Relaxed point defects in HfB2O5 (P21/c)

Each is one defect in a periodic cell, named by the atoms that it adds and removes. Nearby atoms may have rearranged, and its site needn't be the most stable one. Unless it was free, the lattice is the bulk crystal's, which may come from another functional.

One interstitial Li atom (B32Hf16LiO80, charge +1), loosely relaxed in r2SCAN:
129
Lattice="8.7693 -6.9064 0.0035 -8.7693 -6.9064 -0.0035 0.1154 -6.9064 -8.9687" pbc="T T T"
Li 0.129 -13.834 -8.963
O 1.134 -17.937 -8.66
O -3.244 -11.033 -8.693
O 1.121 -11.027 -8.69
O 5.514 -11.03 -8.675
O -2.753 -15.36 -8.458
O 6.015 -15.356 -8.465
O 1.588 -15.318 -8.49
O 1.635 -8.451 -8.461
B -6.577 -11.951 -8.273
B -2.202 -11.944 -8.272
B 2.185 -11.928 -8.286
B 6.568 -11.946 -8.276
O 1.5 -13.095 -7.65
O -7.221 -13.096 -7.609
O -2.847 -13.09 -7.612
O 5.931 -13.093 -7.608
B -2.266 -14.414 -7.462
B 2.131 -14.419 -7.452
B 6.517 -14.419 -7.467
B 2.137 -7.515 -7.462
Hf 0.102 -16.551 -7.405
O -0.828 -14.419 -7.375
Hf -4.274 -9.595 -7.432
Hf 0.098 -9.59 -7.435
Hf 4.484 -9.6 -7.433
O -5.216 -14.45 -7.344
O 3.534 -14.435 -7.349
O -0.836 -7.539 -7.349
O -5.613 -11.442 -7.239
O -1.236 -11.434 -7.241
O 3.136 -11.45 -7.244
O 7.54 -11.44 -7.237
O -2.959 -14.879 -6.196
O 1.415 -14.876 -6.192
O -2.975 -7.984 -6.198
O 1.415 -7.985 -6.191
O -7.751 -11.003 -6.087
O -3.372 -10.987 -6.096
O 1.008 -10.997 -6.087
O 5.398 -10.989 -6.091
Hf -4.312 -13.046 -6.006
Hf 0.069 -13.023 -5.954
Hf 4.467 -13.046 -6.004
B -6.331 -10.97 -5.971
B -1.958 -10.961 -5.973
B 2.426 -10.972 -5.97
B 6.812 -10.968 -5.966
Hf 0.075 -6.145 -6.018
O -1.364 -16.544 -5.836
O -5.756 -9.637 -5.842
O -1.368 -9.639 -5.831
O 3.017 -9.647 -5.835
B -2.002 -15.394 -5.162
B 2.382 -15.397 -5.158
B -2.014 -8.496 -5.166
B 2.387 -8.497 -5.165
O -5.836 -11.9 -4.966
O -1.455 -11.895 -4.967
O 2.931 -11.907 -4.973
O 7.319 -11.899 -4.968
O -0.943 -14.482 -4.764
O 3.44 -14.489 -4.759
O -0.95 -7.582 -4.774
O 3.44 -7.584 -4.761
O -3.316 -13.144 -4.192
O 1.075 -13.146 -4.181
O -3.316 -6.241 -4.193
O 1.064 -6.246 -4.191
O -7.195 -8.83 -3.985
O -2.808 -8.824 -3.978
O 1.579 -8.835 -3.984
O 5.957 -8.828 -3.986
B -2.262 -12.234 -3.786
B 2.139 -12.234 -3.784
B -2.258 -5.332 -3.796
B 2.124 -5.335 -3.79
O -2.893 -11.084 -3.117
O 1.492 -11.092 -3.118
O 5.88 -11.092 -3.111
O 1.487 -4.184 -3.116
B -6.687 -9.761 -2.987
B -2.304 -9.759 -2.98
B 2.082 -9.769 -2.979
B 6.454 -9.759 -2.983
Hf 0.049 -7.707 -2.999
Hf 0.046 -14.582 -2.936
O -5.273 -9.738 -2.861
O -0.886 -9.735 -2.863
O 3.496 -9.742 -2.855
O 7.875 -9.725 -2.867
Hf -4.341 -7.682 -2.949
Hf 4.439 -7.681 -2.947
O -1.289 -12.743 -2.758
O 3.102 -12.746 -2.754
O -1.293 -5.855 -2.759
O 3.08 -5.852 -2.757
O -3.016 -9.28 -1.708
O 1.358 -9.294 -1.712
O 5.736 -9.285 -1.715
O 1.356 -2.381 -1.712
O 0.962 -13.188 -1.602
O -3.413 -6.298 -1.605
O 0.949 -6.312 -1.577
O 5.342 -6.28 -1.606
B -2.011 -13.213 -1.488
Hf -4.358 -11.134 -1.521
Hf 0.023 -11.139 -1.515
Hf 4.402 -11.134 -1.519
B -6.391 -6.31 -1.485
B -2.009 -6.311 -1.499
B 2.388 -6.314 -1.49
Hf 0.016 -4.179 -1.545
O -5.804 -7.635 -1.344
O -1.379 -7.635 -1.299
O 2.969 -7.639 -1.34
O 7.345 -7.633 -1.342
B -6.443 -8.781 -0.676
B -2.066 -8.801 -0.664
B 2.324 -8.785 -0.682
B 6.7 -8.778 -0.679
O -1.508 -12.276 -0.489
O -5.89 -5.372 -0.487
O -1.47 -5.407 -0.465
O 2.872 -5.37 -0.493
O -5.389 -9.698 -0.279
O -1 -9.701 -0.262
O 3.364 -9.694 -0.255
O -1.009 -2.788 -0.289

One interstitial Li atom (B32Hf16LiO80, charge -1, atomic moments summing to 1.6 μB), loosely relaxed in r2SCAN:
129
Lattice="8.7693 -6.9064 0.0035 -8.7693 -6.9064 -0.0035 0.1154 -6.9064 -8.9687" pbc="T T T"
O 1.125 -17.953 -8.693
O -3.245 -11.016 -8.707
O 1.129 -11.025 -8.702
O 5.509 -11.032 -8.704
O -2.719 -15.387 -8.478
O 5.994 -15.354 -8.496
O 1.642 -15.349 -8.478
O 1.626 -8.457 -8.506
B -6.572 -11.948 -8.285
B -2.191 -11.945 -8.321
B 2.185 -11.941 -8.293
B 6.558 -11.942 -8.294
O -2.832 -13.115 -7.765
O 5.924 -13.102 -7.665
O -7.172 -13.114 -7.638
O 1.543 -13.084 -7.633
B -2.229 -14.41 -7.513
B 2.141 -14.404 -7.478
B 6.52 -14.428 -7.501
Hf -4.285 -9.584 -7.451
Hf 0.103 -9.585 -7.453
Hf 4.491 -9.583 -7.461
B 2.17 -7.543 -7.525
Hf 0.109 -16.492 -7.449
O -5.189 -14.532 -7.416
O -0.815 -14.425 -7.374
O 3.557 -14.428 -7.363
O -0.837 -7.592 -7.423
O -1.259 -18.324 -7.252
O -1.228 -11.452 -7.256
O -5.624 -11.389 -7.257
O 3.151 -11.433 -7.263
O -2.941 -14.858 -6.228
O 1.428 -14.862 -6.205
O -2.963 -7.98 -6.222
O 1.441 -8.029 -6.223
Hf -4.167 -13.007 -6.062
O 1.024 -10.989 -6.108
O 5.393 -10.988 -6.103
O -7.747 -10.907 -6.123
O -3.343 -10.95 -6.124
Hf -0.092 -6.107 -6.071
Hf 0.067 -13.036 -6.025
Hf 4.493 -13.041 -6.021
B -1.936 -10.955 -5.986
B 2.44 -10.986 -5.989
B -6.339 -10.913 -5.981
B 6.802 -10.931 -5.965
O -1.371 -16.513 -5.872
O 3.052 -9.676 -5.817
O -5.724 -9.599 -5.84
O -1.343 -9.631 -5.847
Li 2.232 -6.462 -5.578
B -1.998 -15.374 -5.191
B 2.395 -15.37 -5.174
B 2.397 -8.569 -5.167
B -2.004 -8.491 -5.179
O -1.44 -11.871 -4.961
O 2.931 -11.92 -4.99
O -5.846 -11.812 -4.933
O 7.319 -11.783 -4.914
O -0.942 -14.472 -4.772
O 3.452 -14.466 -4.766
O -0.966 -7.581 -4.762
O 3.421 -7.603 -4.758
O 1.066 -13.145 -4.2
O -3.298 -6.225 -4.209
O 1.074 -6.227 -4.167
O -3.299 -13.154 -4.147
O 1.564 -8.861 -4.002
O -7.188 -8.809 -4.003
O -2.82 -8.837 -4.008
O 5.956 -8.831 -4.016
B -2.249 -12.234 -3.792
B 2.13 -12.245 -3.807
B -2.256 -5.298 -3.796
B 2.109 -5.272 -3.762
O -2.89 -11.084 -3.124
O 1.494 -11.098 -3.127
O 5.867 -11.077 -3.1
O 1.469 -4.15 -3.107
Hf 0.051 -14.576 -2.956
B -2.304 -9.757 -2.999
B 2.077 -9.771 -2.988
B -6.695 -9.733 -2.995
B 6.456 -9.745 -2.997
Hf -4.321 -7.67 -2.964
Hf 0.055 -7.666 -2.974
Hf 4.451 -7.659 -2.965
O -5.28 -9.725 -2.879
O -0.89 -9.733 -2.883
O 3.491 -9.742 -2.874
O 7.871 -9.716 -2.873
O -1.274 -12.73 -2.756
O 3.102 -12.746 -2.772
O -1.286 -5.831 -2.775
O 3.093 -5.805 -2.753
O -7.415 -9.26 -1.736
O -3.022 -9.279 -1.732
O 1.36 -9.292 -1.724
O 5.736 -9.261 -1.736
O 0.973 -13.196 -1.615
O -3.415 -6.285 -1.63
O 0.958 -6.273 -1.606
O 5.349 -6.274 -1.596
B -2.004 -13.206 -1.491
Hf -4.368 -11.135 -1.544
Hf 0.023 -11.137 -1.534
Hf 4.404 -11.124 -1.53
B -6.381 -6.306 -1.5
B -1.999 -6.304 -1.513
B 2.372 -6.3 -1.494
Hf 0.007 -4.213 -1.534
O -5.789 -7.631 -1.358
O -1.409 -7.629 -1.359
O 2.96 -7.628 -1.37
O 7.351 -7.627 -1.352
B -6.441 -8.78 -0.706
B -2.045 -8.787 -0.701
B 2.326 -8.776 -0.694
B 6.7 -8.774 -0.693
O -1.498 -12.274 -0.494
O -5.877 -5.364 -0.506
O 2.881 -5.375 -0.492
O -1.494 -5.35 -0.529
O -5.392 -9.704 -0.311
O -0.987 -9.7 -0.315
O 3.384 -9.685 -0.301
O -1.016 -2.787 -0.296

One interstitial Li atom (B32Hf16LiO80, atomic moments summing to 0.8 μB), relaxed in r2SCAN:
129
Lattice="8.7693 -6.9064 0.0035 -8.7693 -6.9064 -0.0035 0.1154 -6.9064 -8.9687" pbc="T T T"
O 1.143 -17.934 -8.698
O -3.263 -11.015 -8.692
O 1.126 -11.023 -8.686
O 5.516 -11.028 -8.677
O 6.015 -15.35 -8.475
O -2.801 -15.307 -8.51
O 1.621 -15.347 -8.482
O 1.629 -8.449 -8.471
B -6.586 -11.939 -8.279
B -2.202 -11.921 -8.297
B 2.178 -11.94 -8.287
B 6.573 -11.943 -8.28
O -2.887 -13.091 -7.678
O -7.233 -13.088 -7.627
O 1.538 -13.086 -7.626
O 5.931 -13.089 -7.618
B -2.256 -14.412 -7.471
B 2.127 -14.411 -7.485
B 6.519 -14.415 -7.475
B 2.119 -7.506 -7.473
Hf 0.103 -16.498 -7.443
O -5.216 -14.423 -7.394
O -0.853 -14.434 -7.368
O 3.543 -14.44 -7.368
Hf -4.286 -9.586 -7.446
Hf 0.101 -9.592 -7.441
Hf 4.492 -9.635 -7.412
O -0.835 -7.537 -7.357
O -1.232 -18.343 -7.247
O -5.623 -11.432 -7.246
O -1.25 -11.448 -7.249
O 3.146 -11.436 -7.244
O -2.967 -14.872 -6.21
O 1.403 -14.883 -6.213
O -2.972 -7.978 -6.21
O 1.425 -7.971 -6.205
O -7.757 -10.989 -6.103
O -3.373 -10.986 -6.095
O 1.012 -10.985 -6.099
O 5.404 -11.004 -6.085
Hf -4.31 -13.019 -5.968
Hf 0.069 -13.042 -6.016
Hf 4.454 -13.046 -6.021
B -6.343 -10.956 -5.979
B -1.959 -10.964 -5.976
B 2.425 -10.961 -5.972
B 6.822 -10.964 -5.973
Hf 0.073 -6.135 -6.012
O -5.757 -9.629 -5.851
O -1.366 -9.638 -5.851
O -1.367 -16.54 -5.84
O 3.021 -9.635 -5.828
B -2.001 -15.389 -5.173
B 2.367 -15.392 -5.182
B -2.003 -8.491 -5.18
B 2.382 -8.484 -5.166
O -5.837 -11.873 -4.963
O -1.451 -11.889 -4.971
O 2.93 -11.894 -4.974
O 7.323 -11.895 -4.971
O -0.947 -14.478 -4.773
O 3.425 -14.476 -4.794
O -0.951 -7.577 -4.774
O 3.435 -7.57 -4.767
O -3.306 -13.146 -4.178
O 1.067 -13.143 -4.2
O -3.316 -6.24 -4.205
O 1.069 -6.232 -4.198
O -7.199 -8.826 -4.005
O -2.813 -8.843 -4.012
O 1.565 -8.82 -3.998
O 5.959 -8.821 -3.996
B -2.248 -12.23 -3.79
B 2.12 -12.232 -3.8
B -2.263 -5.326 -3.806
B 2.122 -5.317 -3.792
O -2.893 -11.086 -3.125
O 1.486 -11.081 -3.132
O 5.868 -11.08 -3.14
O 1.485 -4.171 -3.121
Hf 0.049 -14.579 -2.956
B -6.692 -9.751 -2.999
B -2.308 -9.759 -2.996
B 2.066 -9.751 -2.995
B 6.463 -9.753 -2.997
Hf -4.339 -7.695 -3.006
Hf 0.044 -7.675 -2.96
O -5.277 -9.73 -2.881
O -0.894 -9.727 -2.873
O 3.484 -9.712 -2.884
O 7.876 -9.731 -2.87
Hf 4.435 -7.67 -2.946
O -1.285 -12.739 -2.758
O 3.085 -12.748 -2.761
O -1.307 -5.837 -2.766
O 3.091 -5.83 -2.762
O -7.401 -9.268 -1.726
O -3.027 -9.283 -1.728
O 1.35 -9.279 -1.725
O 5.742 -9.28 -1.725
O 0.972 -13.187 -1.603
Hf 4.398 -11.08 -1.555
O -3.435 -6.291 -1.581
O 0.953 -6.272 -1.616
O 5.344 -6.274 -1.6
B -2.009 -13.211 -1.487
Hf -4.363 -11.129 -1.53
Hf 0.014 -11.124 -1.529
B -6.394 -6.303 -1.504
B -2.001 -6.302 -1.498
B 2.369 -6.301 -1.493
Hf 0.017 -4.217 -1.53
O 2.957 -7.626 -1.351
O -5.763 -7.624 -1.296
O -1.418 -7.627 -1.347
O 7.351 -7.629 -1.343
B -6.448 -8.795 -0.678
B -2.064 -8.775 -0.696
B 2.314 -8.772 -0.689
B 6.71 -8.775 -0.682
O -1.503 -12.275 -0.49
O -5.85 -5.408 -0.464
O -1.509 -5.36 -0.501
O 2.873 -5.365 -0.494
O -5.387 -9.7 -0.282
O -1.024 -9.687 -0.273
O 3.372 -9.687 -0.292
O -1.007 -2.785 -0.286
Li -4.383 -6.904 -0.003
